Relaxed structures from a DFT study of interstitial H near the interface of amorphous ZrO2 on amorphous Al2O3

They can include metastable forms and reference structures, such as a clean host or a free molecule. Learned potentials proposed many of the starting structures, and made any amorphous part.

A periodic cell (Al104HO316Zr80, charge +1), relaxed in HSE06:
501
Lattice="11 11 0 -11 11 0 0 0 23.5601" pbc="T T T"
Al 3.274 7.13 0.086
Al 3.284 18.124 0.085
O 0.697 4.502 0.152
Zr 0.017 6.546 0.167
O 0.697 15.501 0.158
Zr 0.014 17.546 0.175
Zr 1.095 9.456 0.394
Zr -6.389 13.232 0.426
Zr 4.613 13.233 0.433
Zr 1.096 20.459 0.384
O -1.402 3.076 0.522
O -3.884 7.247 0.495
O 7.105 7.251 0.492
O -1.401 14.074 0.525
O 3.728 5.407 0.554
O -8.715 11.146 0.578
O 2.284 11.14 0.596
O 3.729 16.401 0.559
Zr -2.89 12.791 0.808
Zr 8.109 12.788 0.808
Zr -2.952 8.886 1.05
Zr -6.534 9.972 1.04
Zr 4.463 9.976 1.049
O -0.906 8.268 1.065
Zr 8.034 8.897 1.054
O -0.922 19.266 1.061
O 1.655 7.552 1.258
O 1.637 18.555 1.281
O -6.637 7.748 1.433
O 4.363 7.756 1.431
O -2.448 10.936 1.421
O 8.554 10.939 1.421
O -3.59 4.98 1.602
O -3.588 15.985 1.596
O 0.846 1.94 1.675
O -4.7 9.778 1.729
O 6.296 9.792 1.741
O 0.847 12.937 1.689
Zr -5.675 5.756 1.907
Zr 5.332 5.76 1.893
O -6.652 12.05 1.991
O 4.336 12.055 1.999
O -6.017 14.649 2.005
O 4.982 14.65 2.017
O -0.784 5.844 2.115
O -0.789 16.836 2.114
Zr -0.015 3.802 2.163
Zr -0.009 14.803 2.173
O 0.747 9.797 2.39
O 0.736 20.816 2.375
O -4.035 12.624 2.609
O 6.949 12.62 2.59
O -7.699 9.847 2.682
O 3.315 9.851 2.708
Zr -8.94 11.576 2.759
Zr 2.064 11.57 2.772
O 1.589 4.303 3.095
Zr -0.346 8.03 3.072
O -2.513 8.931 3.112
O 8.49 8.946 3.111
O 1.581 15.316 3.116
Zr -0.354 19.059 3.061
Zr 2.986 7.908 3.244
Zr 2.973 18.91 3.242
Zr -2.728 5.335 3.397
O 3.933 6.115 3.377
O -4.352 6.686 3.385
O 6.656 6.696 3.372
Zr -3.589 10.763 3.364
Zr 7.41 10.778 3.393
Zr -2.716 16.341 3.394
O 3.92 17.117 3.382
O -1.53 3.586 3.564
Zr -5.835 13.377 3.599
Zr 5.165 13.369 3.604
O -1.531 14.58 3.567
O 1.275 7.053 3.873
O 1.25 18.08 3.922
O -7.709 12.559 4.115
O 3.279 12.574 4.122
O 9.02 11.699 4.243
O -4.056 14.933 4.209
O 6.949 14.933 4.231
O -1.999 11.662 4.267
O -1.609 6.944 4.396
O -1.596 17.959 4.381
O -4.89 9.623 4.486
O 6.092 9.598 4.474
O -10.034 11.725 4.459
O 0.973 11.701 4.484
Zr 2.653 4.977 4.598
Zr 2.668 15.968 4.62
O -6.595 14.905 4.698
O 4.41 14.897 4.712
Zr -3.536 7.95 4.885
Zr 7.482 7.954 4.868
O -0.062 8.935 4.968
Zr -2.667 13.485 5.018
Zr 8.336 13.494 5.021
O -0.08 19.967 4.955
O -7.508 8.411 5.114
O 3.478 8.364 5.149
O -4.576 12.527 5.205
O 6.446 12.486 5.165
Zr -0.605 10.795 5.542
Zr 10.397 10.821 5.534
O 1.815 3.389 5.652
O -3.488 5.991 5.733
O -2.442 9.531 5.727
O 8.528 9.592 5.697
O 1.828 14.386 5.672
O -3.454 16.988 5.687
Zr -8.679 12.396 5.955
Zr 2.322 12.389 5.97
Zr -5.136 15.746 5.957
Zr 5.832 15.742 6.003
O 1.59 5.933 6.145
Zr -0.128 7.147 6.101
Zr 4.793 9.44 6.145
Zr -0.058 18.158 6.056
Zr -6.22 9.467 6.155
O 1.634 16.927 6.166
O -0.968 1.948 6.284
O -0.791 5.167 6.306
O -6.875 11.432 6.347
O 4.138 11.4 6.304
O -0.977 12.924 6.269
O -0.754 16.191 6.299
O 4.177 5.889 6.458
O 4.177 16.904 6.468
O 6.512 8.321 6.647
O -3.249 3.466 6.705
O -4.511 8.343 6.658
O -3.237 14.504 6.678
O 1.284 10.849 6.802
O -9.723 10.865 6.767
Zr 0.748 4.107 7.208
O 4.889 14.246 7.208
O -6.074 14.294 7.191
Zr 0.773 15.136 7.232
Zr -5.239 12.438 7.435
Zr 5.736 12.394 7.436
O 1.133 19.102 7.441
Zr -2.499 5.236 7.531
O 1.091 8.08 7.484
Zr -2.456 16.27 7.515
Zr 2.894 6.89 7.612
Zr -3.196 9.72 7.588
Zr 7.821 9.698 7.583
O -1.081 10.473 7.61
O 9.93 10.479 7.6
O -3.209 11.827 7.634
O 7.776 11.803 7.63
O -1.588 7.264 7.687
Zr 2.905 17.904 7.682
O -1.569 18.307 7.66
O 1.623 2.317 7.922
O 5.825 10.343 7.939
O -5.172 10.385 7.934
O 1.587 13.316 7.921
O -4.525 16.341 7.943
O -4.567 5.266 7.977
O -7.213 8.745 7.962
O 3.787 8.706 7.961
Zr -1.451 1.615 8.25
Zr -1.421 12.618 8.243
O -0.962 3.736 8.443
O -0.957 14.735 8.412
Zr 0.753 20.883 8.447
O 1.651 5.378 8.509
Zr 0.733 9.894 8.47
O 1.579 16.464 8.546
O 3.972 11.939 8.908
O -6.918 12.051 8.988
Zr 5.122 15.204 9.046
Zr -5.813 15.266 8.994
O 6.153 13.374 9.232
O -4.774 13.476 9.21
O 0.019 0.76 9.524
O 4.127 6.098 9.482
O -2.659 9.248 9.484
O 8.411 9.275 9.488
Zr 4.33 9.982 9.545
Zr -6.66 10.062 9.54
O 0.034 11.733 9.522
O 4.117 17.052 9.452
O -2.447 5.565 9.564
O -2.359 16.588 9.555
H 1.141 7.459 9.697
O 3.332 3.61 9.753
O -8.779 10.476 9.764
Zr -8.748 12.753 9.793
Zr 2.294 12.775 9.779
O 3.233 14.633 9.76
Zr -1.614 7.423 9.929
O 2.194 10.353 9.86
Zr -1.496 18.45 9.907
O 0.095 19.719 10.038
O -2.055 2.175 10.117
O 2.015 7.338 10.095
O 0.006 8.696 10.06
O -1.996 13.184 10.121
O -5.229 8.537 10.186
O 5.862 8.486 10.165
O 2.319 18.409 10.305
Zr 2.263 5.212 10.442
Zr 2.174 16.34 10.484
O 0.925 3.696 10.638
Zr -1.412 4.067 10.62
O 0.852 14.75 10.65
Zr -1.345 15.073 10.61
O 5.802 10.905 10.748
O -5.162 10.987 10.733
Zr -5.463 12.927 11.042
O -0.432 6.05 11.088
Zr 4.72 7.187 11.126
Zr -6.528 7.302 11.091
Zr 5.647 12.865 11.127
O 5.612 15.02 11.071
O -5.37 15.116 11.057
O -0.331 17.083 11.092
Zr -3.717 9.643 11.211
Zr 7.342 9.636 11.199
O 3.654 8.902 11.358
O -7.344 9.15 11.438
Zr -0.797 0.877 11.464
Zr -0.786 11.89 11.461
O -7.349 12.637 11.485
O 3.732 12.62 11.464
O -2.572 7.868 11.616
Zr 1.547 8.989 11.615
O -2.489 18.877 11.602
Zr 1.564 19.95 11.584
O 1.323 12.455 11.741
O 1.267 1.433 11.784
O -2.733 11.331 11.919
O 8.225 11.364 11.924
O -2.765 4.462 12.126
O 3.234 6.028 12.118
O -2.675 15.456 12.148
O -0.81 2.776 12.23
O 6.303 6.531 12.229
O -4.837 6.568 12.199
O 3.27 16.922 12.204
Al -4.481 4.836 12.278
O -0.013 10.131 12.298
O -0.783 13.745 12.26
Al -4.384 15.774 12.293
O -0.05 21.118 12.285
Al 0.895 3.189 12.375
Al 0.918 14.191 12.368
Al -0.23 6.275 12.849
Al -8.287 12.222 12.947
Al 2.759 12.239 12.918
O -4.55 13.118 12.864
Al -0.188 17.285 12.864
O 1.122 7.473 12.985
O 6.475 13.11 12.952
O 1.157 18.473 13.013
Al -3.465 7.353 13.131
Al -3.351 18.361 13.142
O 0.714 4.807 13.202
O -4.052 9.111 13.166
O 7.009 9.098 13.16
O 0.717 15.796 13.216
O -8.895 10.465 13.412
O 2.141 10.463 13.377
Al -2.889 12.351 13.483
Al 8.115 12.354 13.519
O 2.215 2.91 13.557
O 2.227 13.897 13.559
O -1.89 6.312 13.679
O -1.843 17.322 13.696
Al 2.756 6.613 13.782
O -6.773 11.656 13.838
O 4.25 11.653 13.842
O -1.169 11.76 13.836
O 9.835 11.778 13.826
Al 2.78 17.585 13.817
O -4.374 4.644 14.04
Al -2.591 4.572 14.134
O -7.431 8.195 14.135
O 3.556 8.202 14.136
Al -10.684 10.682 14.057
Al 0.324 10.692 14.071
O -4.329 15.627 14.05
Al -2.541 15.564 14.162
O -2.344 2.84 14.441
Al -7.421 10.02 14.44
Al 3.594 10.022 14.444
Al 5.631 12.535 14.426
Al -5.384 12.558 14.36
O -2.351 13.821 14.434
O 4.416 5.885 14.596
O -3.982 11.487 14.672
O 7.041 11.463 14.712
O 4.395 16.884 14.67
Al -4.152 9.72 14.832
Al 6.868 9.691 14.834
Al 1.528 4.088 14.851
O -4.217 7.327 14.906
O 6.808 7.332 14.905
Al 1.522 15.081 14.852
O 0.849 1.197 15.084
Al -0.778 2.132 15.09
O 0.853 12.191 15.085
Al -0.786 13.12 15.083
O 1.979 5.832 15.237
Al 4.925 7.548 15.172
Al -6.082 7.555 15.194
Al -5.575 15.641 15.284
Al 5.416 15.637 15.307
O 1.96 16.824 15.256
O -5.816 9.506 15.435
O 5.193 9.495 15.414
O -0.186 9.64 15.391
O -0.2 20.649 15.394
O -0.173 3.844 15.479
O -5.777 13.848 15.52
O -0.187 14.839 15.477
O 5.223 13.844 15.552
O -2.783 9.195 15.82
O 8.227 9.185 15.842
O -2.578 5.214 15.97
O -7.959 10.777 15.962
O 3.045 10.777 15.959
O -2.563 16.213 15.976
Al -2.805 7.324 16.092
Al -2.795 18.324 16.109
O 2.377 3.18 16.176
Al -8.822 12.324 16.234
Al 2.181 12.326 16.236
O 2.368 14.178 16.182
O -1.032 7.092 16.385
O -1.024 18.09 16.4
Al -1.688 10.423 16.545
Al 9.317 10.427 16.549
O -1.39 12.221 16.488
O 9.607 12.226 16.486
Al -0.778 5.19 16.609
Al -0.768 16.189 16.623
Al 0.05 8.461 16.687
Al 0.052 19.468 16.688
O 4.345 7.359 16.831
O -6.669 7.378 16.855
Al 2.236 6.241 16.988
O -5.157 15.89 17.046
Al 2.239 17.241 16.999
O 5.844 15.889 17.065
Al -6.662 10.315 17.178
Al 4.335 10.316 17.185
O 1.62 7.915 17.339
Al -5.517 13.435 17.295
Al 5.486 13.435 17.322
O 1.617 18.914 17.345
O -5.738 11.765 17.397
O 5.266 11.762 17.387
Al -3.368 4.658 17.507
O 0.695 5.5 17.533
O -3.77 13.853 17.512
O 7.232 13.852 17.529
Al -3.37 15.655 17.504
O 0.702 16.494 17.549
O -3.651 7.165 17.678
Al -2.518 12.655 17.742
Al 8.487 12.657 17.748
O -3.648 18.156 17.683
O -0.652 9.709 17.811
O -2.99 10.973 17.812
O 8.015 10.975 17.82
O -0.646 20.714 17.815
O -8.552 12.534 17.942
O 2.457 12.531 17.944
Al 2.515 3.376 17.968
Al -5.389 7.64 18.009
Al 5.612 7.632 17.998
Al 2.514 14.376 17.974
O -1.439 4.368 18.107
O 3.17 5.176 18.061
O -1.435 15.366 18.116
O 3.174 16.172 18.07
O -5.458 9.368 18.2
O 5.544 9.362 18.188
O -8.03 10.064 18.403
O 2.968 10.063 18.402
Al 4.879 4.983 18.62
O -6.616 14.169 18.57
O 4.383 14.165 18.587
Al 4.882 15.985 18.633
Al 2.118 8.65 18.883
Al -4.099 10.222 18.913
Al 6.902 10.218 18.912
Al 2.121 19.652 18.885
O 1.14 3.543 19.139
O 1.143 14.538 19.148
Al 0.12 5.045 19.219
O -3.409 5.108 19.248
Al 0.123 16.038 19.231
O -3.412 16.103 19.245
O -1.905 2.054 19.322
O -1.916 13.053 19.318
O -5.705 6.588 19.361
O 5.29 6.584 19.352
Al -0.327 10.375 19.426
Al -0.325 21.375 19.431
Al -3.005 6.94 19.459
Al -8.345 11.499 19.451
Al 2.655 11.497 19.456
Al -3.007 17.936 19.463
O -1.274 6.823 19.665
O -3.34 8.829 19.707
O 7.655 8.825 19.708
O -1.277 17.823 19.678
Al -2.215 3.829 19.777
O 0.653 8.973 19.836
O -10.167 11.629 19.76
O 0.832 11.628 19.758
Al -2.216 14.827 19.777
O 0.655 19.972 19.841
O 1.111 6.226 20.169
O 3.021 7.916 20.178
O 1.108 17.222 20.183
O 3.02 18.912 20.182
O -4.33 11.411 20.28
O 6.668 11.411 20.276
Al 0.971 2.309 20.396
Al 0.972 13.304 20.405
O -5.689 15.431 20.446
O -8.275 12.999 20.465
O 2.724 12.994 20.474
O 5.308 15.434 20.452
Al -0.007 7.535 20.604
O -1.576 10.789 20.573
O 9.422 10.786 20.573
Al -7.052 14.214 20.582
Al 3.945 14.212 20.587
Al -0.007 18.535 20.611
O -0.771 4.217 20.743
Al -2.773 12.275 20.716
Al 8.227 12.274 20.714
O -0.771 15.209 20.747
O -7.285 10.625 20.768
O 3.717 10.625 20.765
Al 2.672 6.303 21.015
Al 2.672 17.302 21.024
O -3.201 14.034 21.057
O 7.797 14.033 21.052
Al -5.308 6.076 21.178
Al 5.686 6.073 21.174
O -3.757 6.946 21.174
O -3.762 17.942 21.175
O 2.957 4.521 21.355
Al -3.777 8.681 21.411
Al 7.22 8.678 21.413
Al -7.064 8.872 21.392
Al 3.936 8.872 21.393
Al -5.76 11.274 21.445
Al 5.241 11.274 21.448
O 2.954 15.518 21.363
O -5.969 13.222 21.604
O 5.032 13.221 21.606
O -5.363 9.355 21.695
O 5.637 9.358 21.697
Al -4.656 14.456 21.848
Al 6.344 14.456 21.849
O -6.703 6.945 21.945
O 4.296 6.948 21.94
O 0.424 2.402 22.107
O 0.425 13.399 22.116
O 0.035 8.038 22.31
Al -1.505 10.628 22.321
Al 9.49 10.627 22.322
O 0.044 19.042 22.317
O -2.567 12.011 22.493
O 8.427 12.01 22.491
Al -0.683 3.842 22.558
O -4.644 5.063 22.595
O -2.626 9.293 22.599
O 8.37 9.292 22.6
Al -0.683 14.84 22.563
O -4.649 16.062 22.595
O 1.927 6.339 22.668
O 1.929 17.341 22.681
O -1.61 5.484 22.958
O -1.609 16.485 22.958
Al 2.466 4.542 23.123
O -7.904 8.92 23.061
O 3.095 8.925 23.058
O 0.024 10.935 23.09
Al 2.465 15.538 23.13
O 0.022 21.936 23.084
O -5.942 11.341 23.224
O 5.054 11.343 23.229
Al 1.242 1.535 23.503
O 2.741 2.772 23.451
Al -3.28 5.688 23.525
Al 1.242 12.531 23.515
O -4.45 13.688 23.512
O 6.548 13.691 23.512
O 2.741 13.768 23.459
Al -3.282 16.695 23.52

A periodic cell (Al104HO316Zr80, net moment 1 μB), relaxed in HSE06:
501
Lattice="11 11 0 -11 11 0 0 0 23.5601" pbc="T T T"
Al 3.277 7.13 0.093
Al 3.271 18.134 0.089
O 0.696 4.505 0.159
Zr 0.011 6.551 0.175
O 0.696 15.506 0.154
Zr 0.012 17.553 0.169
Zr 1.094 9.462 0.395
Zr -6.383 13.231 0.426
Zr 4.612 13.229 0.428
Zr 1.098 20.465 0.394
O -1.403 3.079 0.529
O -3.893 7.263 0.486
O 7.114 7.258 0.488
O -1.402 14.076 0.527
O 3.727 5.406 0.561
O -8.719 11.15 0.587
O 2.285 11.145 0.588
O 3.722 16.41 0.557
Zr -2.886 12.777 0.814
Zr 8.112 12.788 0.809
O -0.917 8.277 1.057
Zr -2.972 8.916 1.059
Zr 8.04 8.9 1.056
Zr -6.525 9.977 1.056
Zr 4.466 9.973 1.054
O -0.913 19.276 1.061
O 1.645 7.554 1.278
O 1.646 18.557 1.266
O -6.636 7.757 1.433
O 4.362 7.752 1.44
O -2.424 10.934 1.408
O 8.56 10.94 1.423
O -3.597 4.992 1.597
O -3.595 15.992 1.601
O 0.85 1.951 1.686
O 6.299 9.792 1.74
O 0.852 12.947 1.68
O -4.698 9.809 1.754
Zr -5.679 5.764 1.898
Zr 5.322 5.759 1.91
O -6.666 12.053 1.991
O 4.337 12.05 1.995
O -6.018 14.646 2.012
O 4.979 14.649 2.005
O -0.788 5.848 2.111
O -0.788 16.852 2.11
Zr -0.008 3.816 2.178
Zr -0.007 14.812 2.167
O 0.737 9.814 2.385
O 0.74 20.811 2.385
O -4.055 12.601 2.575
O 6.952 12.616 2.589
O 3.302 9.846 2.701
O -7.697 9.852 2.694
Zr -8.934 11.58 2.767
Zr 2.069 11.584 2.766
O 1.581 4.33 3.121
Zr -0.378 8.065 3.062
O -2.512 8.94 3.109
O 8.487 8.94 3.111
O 1.581 15.317 3.113
Zr -0.353 19.05 3.068
Zr 2.961 7.909 3.253
Zr 2.978 18.914 3.252
Zr -2.736 5.337 3.399
O 3.911 6.115 3.383
O -4.358 6.702 3.37
O 6.642 6.695 3.382
Zr 7.417 10.777 3.396
Zr -2.725 16.346 3.397
O 3.923 17.119 3.38
Zr -3.576 10.779 3.454
O -1.531 3.596 3.573
Zr -5.82 13.357 3.59
Zr 5.17 13.378 3.599
O -1.525 14.608 3.564
O 1.228 7.107 3.93
O 1.257 18.072 3.899
O -7.707 12.567 4.117
O 3.29 12.577 4.117
O -1.926 11.741 4.171
O 9.025 11.696 4.244
O -4.054 14.925 4.213
O 6.935 14.925 4.212
O -1.619 6.951 4.379
O -1.607 17.956 4.387
O -4.942 9.569 4.452
O 6.094 9.606 4.474
O -10.022 11.717 4.473
O 0.979 11.73 4.467
Zr 2.684 4.954 4.632
Zr 2.66 15.979 4.623
O -6.578 14.883 4.711
O 4.402 14.903 4.701
Zr -3.537 7.951 4.859
Zr 7.471 7.954 4.877
O -0.134 8.968 4.966
Zr -2.648 13.497 5.003
Zr 8.337 13.495 5.025
O -0.081 19.956 4.962
O -7.532 8.393 5.134
O 3.481 8.383 5.135
O -4.5 12.434 5.116
O 6.45 12.493 5.169
Zr -0.612 10.843 5.518
Zr 10.402 10.818 5.54
O -2.556 9.709 5.622
O 1.815 3.374 5.66
O -3.49 5.981 5.682
O 8.529 9.587 5.696
O 1.823 14.395 5.673
O -3.468 16.986 5.704
Zr -8.664 12.386 5.968
Zr 2.326 12.398 5.967
Zr -5.138 15.731 5.986
Zr 5.828 15.75 5.983
Zr -0.08 7.163 6.05
Zr -6.209 9.449 6.144
Zr 4.789 9.459 6.145
Zr -0.092 18.155 6.08
O 1.621 5.913 6.156
O 1.609 16.933 6.164
O -0.971 1.946 6.277
O -0.775 5.204 6.315
O -6.847 11.416 6.309
O 4.135 11.416 6.309
O -0.994 12.924 6.273
O -0.773 16.174 6.298
O 4.18 5.886 6.454
O 4.159 16.899 6.456
O -4.489 8.32 6.636
O -3.242 3.5 6.688
O 6.505 8.333 6.651
O -3.255 14.48 6.68
O -9.715 10.864 6.783
O 1.279 10.867 6.774
Zr 0.753 4.118 7.214
O -6.078 14.255 7.199
O 4.895 14.268 7.195
Zr 0.76 15.134 7.234
O 1.127 8.086 7.436
Zr 5.748 12.423 7.441
Zr -2.496 5.285 7.504
Zr -5.244 12.4 7.475
Zr -2.472 16.246 7.526
O 1.118 19.101 7.45
Zr 2.917 6.901 7.649
O -1.687 7.39 7.566
Zr -3.169 9.685 7.564
Zr 7.815 9.72 7.58
O -1.078 10.454 7.569
O 9.927 10.476 7.598
O 7.785 11.824 7.633
O -3.218 11.804 7.67
Zr 2.889 17.908 7.671
O -1.571 18.285 7.661
O 1.609 2.325 7.922
O -5.164 10.342 7.924
O 5.827 10.369 7.921
O 1.583 13.318 7.923
O -4.565 5.301 7.954
O -7.216 8.733 7.96
O 3.793 8.73 7.957
O -4.538 16.292 7.964
Zr -1.436 1.627 8.255
Zr -1.441 12.604 8.255
O -0.954 3.735 8.424
Zr 0.745 9.876 8.448
O -0.969 14.727 8.417
O 1.639 5.421 8.531
O 1.574 16.459 8.543
Zr 0.747 20.881 8.464
H 0.097 6.34 8.82
O -6.968 12.004 8.912
O 4.021 12.015 8.911
Zr -5.849 15.228 9.028
Zr 5.128 15.236 9.026
O -4.806 13.42 9.233
O 6.186 13.431 9.217
O 4.141 6.061 9.45
O 4.113 17.064 9.444
O 0.019 0.749 9.52
O -2.397 5.599 9.53
O -2.613 9.272 9.484
O 8.379 9.253 9.474
Zr -6.664 10.038 9.539
Zr 4.331 10.051 9.534
O -0.002 11.717 9.517
O -2.374 16.579 9.556
O 3.273 3.629 9.767
O -8.786 10.436 9.796
O 2.212 10.428 9.781
Zr -8.717 12.773 9.782
Zr 2.282 12.783 9.779
O 3.246 14.643 9.759
Zr -1.525 7.447 9.897
Zr -1.517 18.44 9.914
O 0.08 8.712 10.038
O 0.072 19.714 10.044
O -2.032 2.192 10.117
O -2.029 13.183 10.12
O -5.218 8.512 10.177
O 5.786 8.52 10.176
O 2.31 7.377 10.313
O 2.306 18.404 10.306
Zr 2.231 5.312 10.498
Zr 2.174 16.335 10.481
Zr -1.377 4.093 10.615
O 0.853 14.745 10.646
Zr -1.373 15.062 10.618
O 0.871 3.77 10.656
O -5.154 10.961 10.692
O 5.85 10.964 10.687
O -0.421 6.069 11.142
Zr -6.516 7.289 11.095
Zr 4.498 7.297 11.096
Zr -5.382 12.895 11.111
Zr 5.621 12.902 11.097
O -5.37 15.05 11.066
O 5.614 15.055 11.061
O -0.356 17.076 11.098
Zr -3.696 9.62 11.187
Zr 7.306 9.627 11.187
O -7.328 9.129 11.447
O 3.669 9.13 11.435
Zr -0.79 0.883 11.458
Zr -0.792 11.859 11.462
O -7.29 12.61 11.465
O 3.716 12.616 11.462
O -2.539 7.863 11.593
Zr 1.566 8.938 11.563
O -2.531 18.863 11.591
Zr 1.569 19.95 11.573
O 1.304 1.464 11.743
O 1.308 12.45 11.734
O -2.753 11.336 11.922
O 8.249 11.34 11.917
O -2.747 4.477 12.125
O -2.73 15.472 12.133
O -0.804 2.764 12.24
O 3.287 5.91 12.214
O -4.821 6.576 12.201
O 6.193 6.577 12.197
O -0.802 13.739 12.249
O 3.266 16.918 12.205
Al -4.463 4.846 12.271
O -0.026 10.116 12.289
Al -4.448 15.845 12.271
O -0.027 21.13 12.283
Al 0.899 3.201 12.371
Al 0.899 14.185 12.365
Al -0.216 6.287 12.89
Al -8.26 12.232 12.923
Al 2.743 12.224 12.916
O -4.525 13.098 12.928
O 6.475 13.103 12.919
Al -0.208 17.283 12.867
O 1.154 7.46 13.014
O 1.148 18.466 13.014
Al -3.433 7.358 13.113
Al -3.425 18.358 13.116
O 0.698 4.797 13.239
O -4.02 9.109 13.158
O 6.987 9.11 13.154
O 0.696 15.789 13.219
O -8.882 10.483 13.405
O 2.12 10.481 13.407
Al -2.88 12.337 13.505
Al 8.119 12.346 13.499
O 2.215 2.899 13.557
O 2.211 13.89 13.554
O -1.888 6.324 13.701
O -1.875 17.323 13.685
Al 2.771 6.588 13.816
O -6.756 11.657 13.841
O 4.247 11.653 13.835
O -1.165 11.756 13.839
O 9.837 11.772 13.831
Al 2.766 17.589 13.812
O -4.371 4.641 14.033
O -4.361 15.643 14.033
Al -2.587 4.57 14.129
O -7.441 8.195 14.14
O 3.568 8.195 14.134
Al -10.676 10.687 14.057
Al 0.327 10.678 14.062
Al -2.576 15.564 14.129
O -2.347 2.836 14.432
Al -7.418 10.023 14.436
Al 3.586 10.023 14.435
Al -5.367 12.533 14.409
Al 5.632 12.537 14.4
O -2.347 13.828 14.436
O 4.402 5.885 14.668
O -3.961 11.462 14.706
O 7.039 11.467 14.698
O 4.394 16.883 14.667
Al -4.14 9.69 14.831
Al 6.863 9.695 14.828
Al 1.519 15.074 14.849
Al 1.521 4.078 14.856
O -4.217 7.338 14.904
O 6.792 7.339 14.9
O 0.844 1.195 15.097
Al -0.784 2.127 15.089
O 0.844 12.189 15.099
Al -0.783 13.119 15.088
Al -6.084 7.552 15.189
Al 4.922 7.554 15.189
O 1.965 5.822 15.26
Al -5.575 15.636 15.298
Al 5.417 15.635 15.299
O 1.957 16.818 15.252
O -5.813 9.503 15.428
O 5.192 9.504 15.425
O -0.191 9.637 15.395
O -0.195 20.645 15.389
O -0.177 3.83 15.5
O -5.766 13.844 15.541
O 5.231 13.84 15.54
O -0.179 14.83 15.491
O -2.776 9.18 15.834
O 8.224 9.185 15.833
O -2.58 5.209 15.972
O -7.956 10.776 15.96
O 3.051 10.777 15.96
O -2.575 16.211 15.968
Al -2.801 7.311 16.087
Al -2.799 18.317 16.09
O 2.38 3.177 16.182
Al -8.821 12.322 16.236
Al 2.181 12.321 16.234
O 2.378 14.176 16.178
O -1.027 7.081 16.392
O -1.027 18.086 16.388
Al -1.686 10.419 16.543
Al 9.314 10.424 16.543
O -1.397 12.218 16.489
O 9.599 12.223 16.486
Al -0.777 5.182 16.619
Al -0.775 16.183 16.613
Al 0.048 8.458 16.688
Al 0.049 19.463 16.681
O -6.663 7.38 16.854
O 4.34 7.383 16.852
Al 2.228 6.235 17.001
Al 2.227 17.235 16.994
O -5.155 15.886 17.061
O 5.84 15.885 17.061
Al -6.658 10.31 17.175
Al 4.343 10.31 17.177
O 1.615 7.91 17.346
Al -5.516 13.434 17.313
Al 5.483 13.433 17.314
O 1.615 18.912 17.34
O -5.74 11.764 17.391
O 5.264 11.762 17.401
Al -3.372 4.657 17.508
O -3.769 13.85 17.53
O 7.229 13.851 17.531
Al -3.368 15.656 17.506
O 0.691 16.494 17.546
O 0.691 5.494 17.551
O -3.647 7.154 17.678
Al -2.516 12.651 17.747
Al 8.483 12.654 17.748
O -3.646 18.158 17.678
O -0.651 9.706 17.814
O -2.987 10.969 17.82
O 8.015 10.972 17.821
O -0.648 20.711 17.81
O -8.552 12.531 17.945
O 2.45 12.531 17.943
Al 2.512 3.373 17.974
Al -5.383 7.637 18.005
Al 5.618 7.638 18.006
Al 2.511 14.373 17.97
O -1.445 4.364 18.115
O 3.17 5.175 18.073
O -1.443 15.364 18.11
O 3.168 16.174 18.067
O -5.452 9.366 18.197
O 5.548 9.366 18.199
O -8.028 10.062 18.4
O 2.972 10.062 18.401
Al 4.88 4.985 18.629
O -6.619 14.167 18.582
O 4.379 14.167 18.582
Al 4.876 15.985 18.628
Al 2.122 8.649 18.884
Al -4.094 10.215 18.917
Al 6.905 10.218 18.916
Al 2.122 19.649 18.879
O 1.139 3.54 19.149
O 1.138 14.538 19.145
Al 0.116 5.042 19.233
Al 0.117 16.041 19.228
O -3.411 16.105 19.248
O -1.908 2.05 19.322
O -3.413 5.105 19.251
O -1.905 13.049 19.321
O -5.707 6.586 19.358
O 5.296 6.587 19.358
Al -0.327 10.372 19.428
Al -0.325 21.373 19.426
Al -3.004 6.935 19.461
Al -8.343 11.496 19.452
Al 2.656 11.496 19.452
Al -3.005 17.936 19.46
O -1.273 6.818 19.673
O -3.34 8.82 19.711
O 7.66 8.823 19.71
O -1.274 17.819 19.668
Al -2.219 3.825 19.778
O 0.656 8.97 19.838
O -10.166 11.625 19.763
O 0.833 11.625 19.759
Al -2.218 14.825 19.775
O 0.655 19.971 19.834
O 1.109 6.221 20.184
O 3.02 7.913 20.183
O 1.109 17.223 20.176
O 3.02 18.915 20.179
O -4.329 11.409 20.279
O 6.671 11.409 20.282
Al 0.972 2.303 20.404
Al 0.97 13.303 20.4
O -5.693 15.434 20.45
O -8.275 12.995 20.471
O 2.723 12.994 20.47
O 5.306 15.432 20.451
Al -0.006 7.535 20.61
O -1.576 10.783 20.574
O 9.424 10.784 20.572
Al -7.054 14.214 20.586
Al 3.944 14.212 20.585
Al -0.006 18.535 20.605
O -0.778 4.214 20.75
Al -2.771 12.272 20.714
Al 8.227 12.273 20.716
O -0.777 15.214 20.746
O -7.283 10.624 20.766
O 3.715 10.623 20.768
Al 2.672 6.303 21.025
O -3.208 14.03 21.046
Al 2.672 17.304 21.02
O 7.791 14.03 21.05
Al -5.312 6.074 21.177
Al 5.69 6.074 21.177
O -3.758 6.939 21.177
O -3.758 17.942 21.176
O 2.955 4.52 21.363
Al -3.777 8.674 21.417
Al 7.222 8.677 21.415
Al -7.065 8.871 21.394
Al 3.935 8.87 21.397
Al -5.758 11.271 21.446
Al 5.24 11.271 21.448
O 2.954 15.52 21.359
O -5.969 13.22 21.605
O 5.029 13.22 21.605
O -5.363 9.354 21.692
O 5.637 9.354 21.694
Al 6.342 14.455 21.85
O -6.705 6.946 21.942
O 4.297 6.946 21.945
Al -4.654 14.454 21.85
O 0.426 2.405 22.114
O 0.425 13.404 22.111
O 0.04 8.042 22.314
Al -1.507 10.628 22.326
Al 9.495 10.626 22.321
O 0.032 19.042 22.308
O -2.566 12.013 22.488
O 8.436 12.012 22.491
Al -0.685 3.844 22.566
O -4.648 5.062 22.596
O -2.629 9.295 22.599
O 8.37 9.296 22.6
Al -0.687 14.842 22.564
O -4.646 16.062 22.594
O 1.928 6.343 22.68
O 1.925 17.344 22.672
O -1.612 5.489 22.96
O -1.613 16.486 22.959
Al 2.465 4.543 23.131
O -7.905 8.926 23.059
O 3.096 8.922 23.064
O 0.029 10.938 23.082
Al 2.464 15.543 23.126
O 0.024 21.938 23.087
O -5.943 11.339 23.225
O 5.055 11.337 23.227
Al 1.243 1.541 23.514
O 2.744 2.773 23.456
Al -3.285 5.705 23.521
Al 1.242 12.535 23.508
O -4.448 13.688 23.509
O 6.549 13.686 23.51
O 2.742 13.773 23.453
Al -3.284 16.696 23.524
